Relaxed structures from a DFT study of one Sn atom on free-standing monolayer 1H-MoS2 with O in place of one S of the upper face

They can include metastable forms and reference structures, such as a clean host or a free molecule. Learned potentials proposed many of the starting structures, and made any amorphous part.

A slab (Mo27OS53Sn), relaxed in r2SCAN+rVV10:
82
Lattice="14.2758 8.2421 0 -14.2758 8.2421 0 0 0 17" pbc="T T F"
S -0.001 16.465 5.796
S -11.102 8.241 5.947
S 11.099 8.242 5.947
S -1.579 13.719 5.947
S 1.576 13.719 5.947
S -1.603 2.732 5.966
S 1.6 2.732 5.967
S 4.763 2.749 5.987
S -6.349 5.49 5.996
S -3.18 5.494 5.987
S -0.001 5.501 5.975
S 3.178 5.494 5.987
S 6.346 5.49 5.996
S -7.938 8.24 5.992
S -4.762 8.238 5.999
S -1.59 8.236 5.996
S 1.587 8.235 5.996
S 4.76 8.237 5.999
S 7.935 8.24 5.992
S -6.345 10.982 5.994
S -3.17 10.982 5.989
S -0.001 10.976 5.982
S 3.168 10.981 5.989
S 6.343 10.982 5.994
S 9.51 10.991 5.987
S -4.764 13.725 5.975
S 4.761 13.725 5.975
Mo -12.761 9.08 7.449
Mo 12.759 9.081 7.449
Mo -3.183 3.665 7.531
Mo -0.003 3.652 7.505
Mo 3.181 3.666 7.532
Mo -7.943 6.406 7.543
Mo -1.594 6.397 7.544
Mo 1.592 6.397 7.544
Mo 7.941 6.406 7.544
Mo -9.541 9.152 7.537
Mo -0.001 9.154 7.548
Mo 9.538 9.152 7.538
Mo -4.753 11.903 7.543
Mo -1.577 11.91 7.533
Mo 1.574 11.91 7.532
Mo 4.751 11.903 7.543
Mo 7.927 11.898 7.55
Mo -3.159 14.651 7.508
Mo -0.001 14.711 7.453
Mo 3.157 14.651 7.507
Mo -4.762 6.404 7.553
Mo 4.759 6.404 7.554
Mo -6.352 9.153 7.552
Mo -3.172 9.156 7.552
Mo 3.169 9.156 7.552
Mo 6.35 9.153 7.552
Mo -7.929 11.897 7.55
O -0.001 16.456 8.537
S -1.539 2.647 9.081
S 1.538 2.646 9.078
S -6.357 5.49 9.104
S -3.177 5.482 9.106
S -0.002 5.465 9.086
S 3.174 5.482 9.107
S 6.355 5.49 9.104
S -11.179 8.231 9.059
S -7.955 8.237 9.099
S -4.762 8.24 9.108
S -1.587 8.231 9.103
S 1.584 8.231 9.103
S 4.76 8.241 9.108
S 7.953 8.238 9.099
S 11.177 8.232 9.059
S -9.528 10.978 9.097
S -6.34 10.987 9.105
S -3.16 10.999 9.099
S -0.001 10.998 9.096
S 3.158 10.999 9.099
S 6.338 10.987 9.105
S 9.526 10.979 9.096
S -4.733 13.743 9.087
S 4.73 13.742 9.087
S -1.546 13.786 9.057
S 1.544 13.786 9.056
Sn 0.009 2.414 11.204

A slab (Mo27OS53Sn), relaxed in r2SCAN+rVV10:
82
Lattice="14.2758 8.2421 0 -14.2758 8.2421 0 0 0 17" pbc="T T F"
Sn -1.647 2.803 5.667
S -0.005 16.461 8.022
S -1.599 2.719 8.187
S 1.591 2.72 8.173
S -6.347 5.475 8.216
S -3.178 5.465 8.213
S 0 5.471 8.199
S 3.173 5.469 8.212
S 6.343 5.475 8.215
S -11.109 8.234 8.171
S -7.936 8.223 8.21
S -4.761 8.22 8.22
S -1.589 8.215 8.217
S 1.586 8.219 8.216
S 4.758 8.22 8.22
S 7.935 8.225 8.212
S 11.107 8.233 8.171
S -9.514 10.97 8.204
S -6.345 10.967 8.214
S -3.17 10.967 8.21
S -0.002 10.96 8.203
S 3.167 10.967 8.21
S 6.342 10.967 8.215
S 9.513 10.974 8.206
S -4.763 13.713 8.197
S -1.576 13.709 8.171
S 1.574 13.709 8.169
S 4.76 13.713 8.196
Mo 0.02 3.634 9.748
Mo -12.759 9.098 9.68
Mo 12.754 9.071 9.691
Mo -3.158 14.64 9.731
Mo 3.154 14.639 9.728
Mo 0.002 14.704 9.677
Mo -3.19 3.637 9.773
Mo 3.164 3.622 9.757
Mo -7.942 6.392 9.765
Mo -4.759 6.387 9.775
Mo -1.587 6.376 9.769
Mo 1.582 6.381 9.767
Mo 4.756 6.385 9.773
Mo 7.938 6.391 9.764
Mo -9.537 9.138 9.754
Mo -6.352 9.137 9.772
Mo -3.172 9.139 9.773
Mo -0.001 9.136 9.769
Mo 3.169 9.139 9.772
Mo 6.347 9.137 9.772
Mo 9.536 9.141 9.758
Mo -7.933 11.883 9.769
Mo -4.754 11.888 9.764
Mo -1.577 11.896 9.754
Mo 1.573 11.897 9.753
Mo 4.75 11.889 9.764
Mo 7.928 11.882 9.772
O 0.008 16.452 10.759
S -1.557 2.656 11.275
S 1.561 2.654 11.29
S -6.354 5.475 11.326
S -3.169 5.463 11.333
S 0.001 5.451 11.32
S 3.164 5.452 11.322
S 6.35 5.474 11.325
S -11.179 8.224 11.279
S -7.955 8.223 11.32
S -4.762 8.223 11.329
S -1.586 8.215 11.325
S 1.584 8.216 11.326
S 4.757 8.22 11.328
S 7.951 8.223 11.32
S 11.17 8.219 11.289
S -9.529 10.96 11.318
S -6.343 10.972 11.324
S -3.161 10.984 11.32
S -0.001 10.981 11.317
S 3.157 10.985 11.319
S 6.336 10.972 11.325
S 9.517 10.958 11.329
S -4.734 13.729 11.308
S 4.729 13.73 11.308
S -1.545 13.775 11.279
S 1.544 13.774 11.279

A slab (Mo27OS53Sn), relaxed in r2SCAN+rVV10:
82
Lattice="14.2758 8.2421 0 -14.2758 8.2421 0 0 0 17" pbc="T T F"
Sn 1.633 2.818 5.667
S 14.258 8.231 8.021
S -1.614 2.733 8.173
S 1.576 2.732 8.187
S 4.74 2.745 8.206
S -6.366 5.487 8.214
S -3.196 5.481 8.212
S -0.022 5.484 8.199
S 3.155 5.478 8.213
S 6.324 5.487 8.217
S 9.492 5.483 8.196
S -11.13 8.245 8.171
S -7.958 8.237 8.212
S -4.781 8.232 8.219
S -1.609 8.231 8.215
S 1.567 8.227 8.217
S 4.738 8.232 8.22
S 7.913 8.235 8.21
S 11.086 8.246 8.171
S -6.365 10.979 8.215
S -3.19 10.979 8.209
S -0.021 10.973 8.203
S 3.147 10.979 8.21
S 6.322 10.979 8.214
S 9.491 10.983 8.204
S -1.597 13.721 8.168
S 1.553 13.721 8.171
S 4.74 13.725 8.197
Mo -0.043 3.646 9.748
Mo 11.099 6.409 9.727
Mo -12.777 9.084 9.691
Mo 12.736 9.111 9.679
Mo -0.025 14.716 9.677
Mo 3.135 14.653 9.73
Mo -3.188 3.635 9.756
Mo 3.167 3.65 9.773
Mo 6.325 3.652 9.772
Mo -7.961 6.403 9.764
Mo -4.779 6.397 9.773
Mo -1.605 6.393 9.767
Mo 1.564 6.388 9.769
Mo 4.736 6.399 9.775
Mo 7.919 6.404 9.765
Mo -6.37 9.149 9.772
Mo -0.022 9.148 9.769
Mo 6.329 9.149 9.772
Mo -9.559 9.153 9.757
Mo -3.192 9.151 9.772
Mo 3.149 9.151 9.773
Mo 9.514 9.15 9.754
Mo -4.773 11.901 9.764
Mo -1.596 11.909 9.753
Mo 1.554 11.908 9.754
Mo 4.731 11.9 9.764
Mo 7.91 11.896 9.768
O -0.031 16.464 10.758
S -1.584 2.666 11.29
S 1.534 2.669 11.275
S -6.373 5.486 11.325
S -3.187 5.465 11.321
S -0.024 5.463 11.32
S 3.146 5.475 11.333
S 6.332 5.487 11.326
S 9.524 5.5 11.307
S -11.193 8.232 11.289
S -7.974 8.235 11.32
S -4.78 8.233 11.328
S -1.607 8.228 11.325
S 1.563 8.227 11.325
S 4.739 8.235 11.329
S 7.932 8.236 11.32
S 11.156 8.236 11.278
S -9.54 10.97 11.33
S -6.359 10.984 11.325
S -3.18 10.997 11.319
S -0.021 10.994 11.317
S 3.138 10.997 11.32
S 6.32 10.985 11.324
S 9.506 10.972 11.317
S 4.711 13.741 11.308
S -1.567 13.786 11.279
S 1.522 13.788 11.279

A slab (Mo27OS53Sn), relaxed in r2SCAN+rVV10:
82
Lattice="14.2758 8.2421 0 -14.2758 8.2421 0 0 0 17" pbc="T T F"
S 13.819 7.978 6.687
S -1.613 2.736 7.044
S 3.172 5.782 7.027
S -7.682 8.097 7.027
S 10.875 8.17 6.979
S -1.762 13.574 6.979
S 1.563 13.719 7.044
S 1.674 3.023 7.061
S -6.271 5.417 7.093
S 9.398 5.425 7.059
S -9.461 5.462 7.088
S -3.147 5.464 7.094
S 6.287 5.481 7.108
S -0.001 5.558 7.088
S -10.82 8.18 7.061
S -4.689 8.181 7.102
S -1.582 8.241 7.092
S 7.835 8.216 7.079
S 1.556 8.344 7.093
S 4.741 8.332 7.101
S -6.385 10.945 7.108
S -3.242 10.919 7.079
S 9.499 10.949 7.076
S -0.043 10.994 7.076
S 3.159 11.026 7.094
S 6.346 10.993 7.092
S 4.697 2.711 7.166
Sn 0.87 0.502 8.47
Mo 12.443 9.042 8.498
Mo -0.223 14.496 8.498
Mo -3.17 3.609 8.625
Mo -0.047 3.722 8.621
Mo 10.991 6.345 8.572
Mo 7.865 6.39 8.645
Mo 9.427 9.103 8.622
Mo -4.81 11.858 8.645
Mo -1.678 11.854 8.622
Mo 1.541 11.934 8.625
Mo 3.201 14.582 8.621
Mo 2.969 1.714 8.658
Mo 6.333 3.656 8.67
Mo 3.168 4.141 8.668
Mo -7.82 6.33 8.662
Mo -4.712 6.352 8.664
Mo -1.579 6.42 8.653
Mo 1.572 6.546 8.662
Mo 4.752 6.527 8.672
Mo -9.105 8.914 8.668
Mo -6.247 9.094 8.672
Mo -3.157 9.122 8.661
Mo -0.03 9.2 8.654
Mo 3.145 9.227 8.664
Mo 6.321 9.188 8.661
Mo 4.771 11.906 8.653
Mo 7.953 11.858 8.654
O 13.787 7.96 9.705
S -1.579 2.624 10.119
S 1.483 13.805 10.119
S 4.693 2.709 10.176
S 1.634 2.987 10.217
S -6.272 5.406 10.231
S -3.133 5.428 10.206
S -0.008 5.524 10.202
S 6.312 5.492 10.22
S 9.461 5.462 10.181
S -10.871 8.163 10.217
S -4.679 8.18 10.234
S -1.576 8.239 10.223
S 7.879 8.219 10.211
S 11 8.166 10.152
S 1.546 8.349 10.23
S 4.745 8.341 10.234
S 9.531 10.926 10.193
S -6.363 10.962 10.22
S -3.218 10.956 10.211
S -0.048 11.032 10.193
S 6.348 10.999 10.223
S 3.134 11.056 10.205
S -1.704 13.685 10.152
S 4.78 13.714 10.202
S 3.162 5.778 10.313
S -7.69 8.091 10.313

A slab (Mo27OS53Sn), relaxed in r2SCAN+rVV10:
82
Lattice="14.2758 8.2421 0 -14.2758 8.2421 0 0 0 17" pbc="T T F"
S 0.082 0.253 6.707
S -2.054 13.451 6.727
S 1.6 3.085 6.759
S 4.731 2.747 6.925
S -1.607 2.791 6.9
S 9.327 5.419 6.943
S -3.175 5.482 6.948
S -0.037 5.622 6.911
S 3.171 5.606 6.933
S -11.151 8.216 6.913
S -7.955 8.195 6.948
S -3.331 10.849 6.949
S 4.995 13.583 6.875
S 1.843 13.66 6.902
S -6.281 5.423 6.96
S 6.271 5.48 6.956
S -4.823 8.17 6.958
S 7.938 8.202 6.975
S 11.121 8.218 6.959
S -1.634 8.254 6.957
S 1.575 8.292 6.962
S 4.769 8.259 6.972
S -6.432 10.93 6.954
S 6.412 10.907 6.969
S 9.537 10.941 6.962
S -0.038 10.979 6.978
S 3.21 10.963 6.971
Mo 1.553 1.405 8.338
Mo -1.509 0.965 8.419
Mo -0.012 3.792 8.438
Mo 1.346 15.505 8.369
Mo 6.275 3.639 8.508
Mo -3.155 3.652 8.501
Mo 3.163 3.769 8.467
Mo -7.85 6.344 8.518
Mo 10.862 6.328 8.505
Mo -4.75 6.356 8.525
Mo -1.615 6.436 8.506
Mo 4.732 6.44 8.523
Mo 7.834 6.364 8.527
Mo 1.564 6.468 8.501
Mo -6.405 9.102 8.517
Mo -3.267 9.075 8.524
Mo 6.374 9.116 8.54
Mo 9.549 9.117 8.519
Mo -9.545 9.154 8.472
Mo -0.038 9.161 8.52
Mo 3.184 9.162 8.532
Mo -1.776 11.712 8.518
Mo -4.88 11.829 8.52
Mo 1.604 11.845 8.514
Mo 4.858 11.833 8.53
Mo 7.975 11.846 8.532
Sn -0.716 14.213 8.51
Mo 3.552 14.43 8.486
O 0.165 0.355 9.458
S -11.244 8.224 9.929
S -1.531 2.741 10.015
S 4.687 2.727 10.039
S 11.21 8.219 10.009
S 1.768 13.747 10.039
S 1.554 2.955 10.064
S -6.287 5.433 10.093
S 9.345 5.423 10.094
S -3.155 5.464 10.076
S 6.264 5.462 10.086
S -0.028 5.556 10.052
S 3.145 5.553 10.066
S -7.995 8.212 10.057
S -4.829 8.172 10.089
S -1.628 8.236 10.079
S 4.761 8.245 10.098
S 7.958 8.197 10.089
S 1.565 8.267 10.075
S -6.446 10.931 10.079
S -3.329 10.853 10.096
S 6.411 10.917 10.105
S 9.57 10.941 10.076
S -0.037 10.982 10.059
S 3.194 10.98 10.085
S 4.958 13.613 10.155
S -2.035 13.463 10.293

A slab (Mo27OS53Sn), relaxed in r2SCAN+rVV10:
82
Lattice="14.2758 8.2421 0 -14.2758 8.2421 0 0 0 17" pbc="T T F"
S 0.002 0.01 6.028
S -1.596 2.761 6.142
S 1.6 2.761 6.143
S -11.092 8.261 6.143
S 11.097 8.261 6.143
S -1.581 13.735 6.143
S 1.585 13.735 6.143
S -4.763 2.761 6.192
S 4.767 2.761 6.193
S -9.512 5.504 6.187
S -6.344 5.508 6.203
S -3.174 5.502 6.199
S 0.002 5.508 6.186
S 3.179 5.502 6.199
S 6.349 5.508 6.203
S 9.517 5.504 6.187
S -1.586 8.25 6.203
S 1.59 8.249 6.203
S -7.929 8.258 6.199
S -4.756 8.253 6.209
S 4.761 8.252 6.209
S 7.934 8.257 6.199
S -6.339 11 6.203
S -3.166 10.998 6.199
S 0.002 10.993 6.193
S 3.17 10.997 6.199
S 6.343 10.999 6.203
Mo -1.55 0.906 7.646
Mo 1.554 0.906 7.646
Mo 0.002 14.702 7.646
Mo 0.002 3.644 7.714
Mo -3.161 3.656 7.738
Mo 3.165 3.656 7.739
Mo -11.127 6.435 7.715
Mo 11.131 6.435 7.715
Mo -9.535 9.169 7.739
Mo 9.539 9.169 7.738
Mo -1.574 11.933 7.739
Mo 1.578 11.932 7.739
Mo -6.346 3.675 7.757
Mo 6.35 3.675 7.757
Mo -7.937 6.426 7.753
Mo -4.757 6.417 7.761
Mo -1.584 6.411 7.753
Mo 1.588 6.411 7.753
Mo 4.761 6.417 7.762
Mo 7.942 6.426 7.753
Mo -6.346 9.17 7.762
Mo -3.167 9.17 7.762
Mo 0.002 9.165 7.757
Mo 3.171 9.169 7.762
Mo 6.35 9.17 7.762
Mo -4.748 11.921 7.754
Mo 4.753 11.92 7.753
O 0.002 0.01 8.782
S -1.546 2.679 9.274
S 1.55 2.679 9.274
S -4.745 2.751 9.304
S 4.75 2.751 9.305
S -9.546 5.523 9.295
S -6.35 5.507 9.314
S -3.163 5.482 9.308
S 0.002 5.469 9.295
S 3.167 5.482 9.308
S 6.355 5.507 9.314
S 9.551 5.523 9.295
S -1.581 8.245 9.314
S 1.586 8.244 9.314
S -11.188 8.258 9.274
S -7.952 8.257 9.308
S -4.756 8.252 9.318
S 4.761 8.252 9.318
S 7.957 8.257 9.308
S 11.192 8.259 9.274
S -6.337 11.006 9.314
S -3.154 11.017 9.308
S 0.002 11.012 9.305
S 3.159 11.017 9.308
S 6.342 11.006 9.314
S -1.535 13.819 9.275
S 1.54 13.819 9.274
Sn 0.001 0.012 10.972

A slab (Mo27OS53Sn), relaxed in r2SCAN+rVV10:
82
Lattice="14.2758 8.2421 0 -14.2758 8.2421 0 0 0 17" pbc="T T F"
Sn -14.253 8.25 5.596
S 0.013 0.017 8.097
S -1.587 2.753 8.25
S 1.612 2.753 8.25
S -11.094 8.276 8.25
S 11.119 8.276 8.25
S -1.557 13.748 8.25
S 1.583 13.748 8.25
S -4.752 2.768 8.282
S 4.778 2.768 8.282
S -9.506 5.512 8.276
S -6.333 5.514 8.291
S -3.162 5.508 8.287
S 0.013 5.51 8.275
S 3.188 5.508 8.287
S 6.359 5.514 8.291
S 9.532 5.512 8.276
S -7.92 8.263 8.287
S -4.746 8.259 8.296
S -1.574 8.257 8.291
S 1.6 8.257 8.291
S 4.772 8.259 8.296
S 7.946 8.263 8.287
S -6.329 11.006 8.291
S -3.155 11.006 8.287
S 0.013 10.999 8.282
S 3.181 11.006 8.287
S 6.355 11.006 8.291
Mo -1.528 0.906 9.771
Mo 1.553 0.906 9.771
Mo -6.333 3.681 9.846
Mo -3.153 3.665 9.833
Mo 0.013 3.655 9.81
Mo 3.179 3.665 9.833
Mo 6.359 3.681 9.846
Mo -11.112 6.44 9.81
Mo -7.927 6.431 9.841
Mo -4.745 6.423 9.849
Mo -1.572 6.418 9.841
Mo 1.598 6.418 9.841
Mo 4.771 6.424 9.849
Mo 7.953 6.431 9.841
Mo 11.138 6.44 9.81
Mo -9.52 9.177 9.833
Mo -6.335 9.176 9.849
Mo -3.157 9.177 9.849
Mo 0.013 9.173 9.846
Mo 3.182 9.177 9.849
Mo 6.361 9.176 9.849
Mo 9.546 9.177 9.833
Mo -4.738 11.928 9.841
Mo -1.564 11.935 9.833
Mo 1.589 11.935 9.833
Mo 4.764 11.928 9.841
Mo 0.013 14.722 9.771
O 0.013 0.017 10.805
S -1.545 2.706 11.367
S 1.571 2.706 11.367
S -4.735 2.758 11.395
S 4.761 2.758 11.395
S -9.532 5.528 11.385
S -6.339 5.513 11.402
S -3.152 5.493 11.398
S 0.013 5.479 11.385
S 3.178 5.493 11.398
S 6.365 5.514 11.402
S 9.558 5.528 11.385
S -11.155 8.264 11.367
S -7.938 8.262 11.398
S -4.746 8.259 11.404
S -1.571 8.252 11.402
S 1.597 8.252 11.402
S 4.772 8.259 11.404
S 7.963 8.262 11.398
S 11.181 8.264 11.367
S -6.327 11.012 11.402
S -3.147 11.021 11.398
S 0.013 11.018 11.395
S 3.173 11.021 11.398
S 6.352 11.012 11.402
S -1.537 13.808 11.367
S 1.563 13.808 11.367

A slab (Mo27OS53Sn), relaxed in r2SCAN+rVV10:
82
Lattice="14.2758 8.2421 0 -14.2758 8.2421 0 0 0 17" pbc="T T F"
S 0.009 0.02 5.465
Sn 0.014 0.023 7.672
S -4.751 2.776 8.417
S -1.577 2.755 8.381
S 1.608 2.755 8.38
S 4.782 2.776 8.416
S -9.504 5.52 8.409
S -6.332 5.521 8.422
S -3.159 5.513 8.419
S 0.015 5.515 8.41
S 3.19 5.513 8.418
S 6.363 5.521 8.422
S 9.536 5.52 8.41
S -11.099 8.279 8.38
S -7.919 8.271 8.418
S -4.743 8.266 8.427
S -1.572 8.262 8.422
S 1.603 8.262 8.422
S 4.774 8.266 8.427
S 7.95 8.271 8.419
S 11.13 8.279 8.381
S -6.326 11.014 8.422
S -3.151 11.014 8.419
S 0.016 11.005 8.417
S 3.182 11.014 8.419
S 6.357 11.014 8.423
S -1.554 13.764 8.381
S 1.584 13.764 8.381
Mo -1.527 0.914 9.916
Mo 1.557 0.914 9.915
Mo 0.015 3.656 9.942
Mo -11.114 6.45 9.942
Mo 11.145 6.45 9.943
Mo 0.015 14.728 9.916
Mo -6.332 3.689 9.978
Mo -3.151 3.671 9.966
Mo 3.182 3.671 9.966
Mo 6.364 3.689 9.977
Mo -7.924 6.44 9.973
Mo -4.742 6.43 9.98
Mo -1.571 6.424 9.973
Mo 1.602 6.424 9.973
Mo 4.774 6.43 9.98
Mo 7.955 6.44 9.973
Mo -9.518 9.184 9.966
Mo -6.333 9.183 9.98
Mo -3.154 9.184 9.98
Mo 0.016 9.178 9.977
Mo 3.185 9.184 9.98
Mo 6.364 9.183 9.98
Mo 9.549 9.184 9.967
Mo -4.734 11.934 9.973
Mo -1.56 11.942 9.966
Mo 1.591 11.942 9.966
Mo 4.765 11.934 9.973
O 0.015 0.023 10.919
S -1.542 2.715 11.509
S 1.573 2.714 11.508
S -4.734 2.766 11.525
S 4.765 2.766 11.525
S -9.531 5.536 11.514
S -6.337 5.522 11.533
S -3.151 5.5 11.53
S 0.016 5.485 11.514
S 3.182 5.5 11.53
S 6.368 5.521 11.533
S 9.562 5.535 11.515
S -11.151 8.27 11.508
S -7.935 8.271 11.53
S -4.743 8.266 11.535
S -1.569 8.258 11.533
S 1.6 8.258 11.533
S 4.774 8.266 11.535
S 7.965 8.27 11.53
S 11.182 8.269 11.509
S -6.323 11.019 11.533
S -3.143 11.028 11.53
S 0.016 11.024 11.525
S 3.175 11.028 11.53
S 6.354 11.019 11.533
S -1.536 13.814 11.509
S 1.567 13.814 11.508
